Relaxed structures from a DFT study of a free-standing (-101) film of 8 cation layers cut from monoclinic (P21/c) HfO2; with 1 × (O added as a peroxide) on each face per 35 Å² cell

They can include metastable forms, forms that only their symmetry keeps from distorting, and reference structures, such as a clean host or a free molecule. Many lattices were held, and may come from another functional. Learned potentials proposed many of the starting structures, and made any amorphous part.

A film (16 Hf and 34 O atoms), relaxed in r2SCAN+rVV10:
50
Lattice="5.1829 0 0 0 6.6928 0 0 0 31.5" pbc="T T F"
O 2.431 3.718 6.975
O 1.995 4.906 7.715
Hf 2.498 2.746 8.698
O 1.41 0.911 8.753
O 3.883 1.207 8.926
Hf 2.756 6.126 9.159
O 3.658 4.204 9.551
O 0.975 3.087 9.97
Hf 0.217 1.126 10.423
O 1.309 5.818 10.635
O 3.961 6.286 10.956
Hf 4.989 4.344 11.086
O 4.256 2.432 11.589
O 1.704 1.285 11.899
Hf 2.388 6.08 12.526
O 1.347 4.101 12.659
O 3.859 4.559 12.914
Hf 2.811 2.589 13.031
O 3.478 0.672 13.667
O 0.876 6.255 13.879
Hf 0.224 4.323 14.491
O 1.267 2.352 14.63
O 3.936 2.824 14.881
Hf 4.983 0.86 15.041
O 4.33 5.62 15.655
O 1.738 4.516 15.846
Hf 2.391 2.582 16.459
O 1.344 0.619 16.619
O 3.858 1.091 16.87
Hf 2.816 5.813 17.008
O 3.468 3.881 17.62
O 0.886 2.771 17.832
Hf 0.219 0.855 18.469
O 1.268 5.577 18.586
O 3.939 6.035 18.841
Hf 4.98 4.057 18.974
O 4.296 2.159 19.601
O 1.664 1.012 19.912
Hf 2.398 5.792 20.414
O 1.37 3.85 20.544
O 3.901 4.317 20.865
Hf 2.809 2.318 21.076
O 3.57 0.357 21.528
O 1.069 5.932 21.951
Hf 0.165 4.01 22.34
O 1.292 2.237 22.574
O 4.002 2.532 22.747
Hf 5.091 0.698 22.802
O 4.587 5.231 23.784
O 5.024 6.418 24.525

A film (16 Hf and 34 O atoms), relaxed in r2SCAN+rVV10:
50
Lattice="5.1829 0 0 0 6.6928 0 0 0 30.8" pbc="T T F"
O 2.421 3.729 7.024
O 1.981 4.916 7.764
Hf 2.48 2.755 8.747
O 1.393 0.92 8.803
O 3.865 1.218 8.98
Hf 2.739 6.136 9.209
O 3.636 4.212 9.605
O 0.955 3.096 10.015
Hf 0.2 1.135 10.474
O 1.292 5.828 10.684
O 3.944 6.295 11.006
Hf 4.972 4.354 11.135
O 4.244 2.441 11.645
O 1.692 1.296 11.945
Hf 2.371 6.091 12.575
O 1.33 4.111 12.706
O 3.841 4.57 12.963
Hf 2.794 2.599 13.081
O 3.458 0.682 13.719
O 0.857 6.267 13.925
Hf 0.206 4.332 14.536
O 1.248 2.362 14.677
O 3.916 2.836 14.932
Hf 4.966 0.874 15.091
O 4.316 5.629 15.702
O 1.725 4.529 15.882
Hf 2.371 2.596 16.511
O 1.323 0.634 16.674
O 3.836 1.103 16.914
Hf 2.8 5.825 17.041
O 3.429 3.895 17.679
O 0.842 2.792 17.867
Hf 0.201 0.881 18.526
O 1.243 5.587 18.626
O 3.923 6.042 18.874
Hf 4.957 4.06 19.039
O 4.244 2.18 19.642
O 1.667 1.055 19.938
Hf 2.374 5.79 20.397
O 1.292 3.822 20.609
O 3.833 4.337 20.929
Hf 2.819 2.361 21.145
O 3.606 0.353 21.464
O 1.048 6.006 21.91
Hf 0.085 4.204 22.48
O 4.245 2.473 22.733
Hf 4.969 0.547 22.845
O 1.618 1.691 22.81
O 1.69 3.109 23.188
O 4.573 5.549 23.776

A film (16 Hf and 34 O atoms), relaxed in r2SCAN+rVV10:
50
Lattice="5.1829 0 0 0 6.6928 0 0 0 31.1" pbc="T T F"
O 2.433 3.724 6.997
O 1.994 4.915 7.73
Hf 2.481 2.748 8.719
O 1.394 0.913 8.774
O 3.866 1.213 8.955
Hf 2.74 6.13 9.184
O 3.63 4.203 9.588
O 0.95 3.092 9.981
Hf 0.202 1.129 10.447
O 1.291 5.823 10.656
O 3.946 6.29 10.981
Hf 4.975 4.348 11.11
O 4.255 2.432 11.628
O 1.702 1.292 11.909
Hf 2.372 6.084 12.547
O 1.336 4.106 12.674
O 3.844 4.565 12.939
Hf 2.795 2.594 13.054
O 3.445 0.672 13.707
O 0.841 6.264 13.879
Hf 0.21 4.328 14.508
O 1.245 2.361 14.641
O 3.92 2.831 14.905
Hf 4.969 0.869 15.058
O 4.345 5.618 15.702
O 1.762 4.53 15.823
Hf 2.372 2.594 16.476
O 1.338 0.632 16.617
O 3.84 1.101 16.885
Hf 2.8 5.824 17.014
O 3.398 3.879 17.693
O 0.802 2.805 17.781
Hf 0.211 0.874 18.465
O 1.238 5.576 18.565
O 3.931 6.049 18.848
Hf 4.955 4.071 18.997
O 1.788 1.074 19.742
O 4.37 2.15 19.691
Hf 2.371 5.808 20.359
O 1.336 3.864 20.564
O 3.824 4.333 20.867
Hf 2.77 2.357 21.049
O 3.419 0.373 21.599
O 0.809 6.055 21.626
Hf 0.162 4.005 22.366
O 1.249 2.161 22.509
Hf 4.998 0.675 22.725
O 3.978 2.541 22.759
O 4.578 5.583 23.743
O 0.679 4.909 24.103
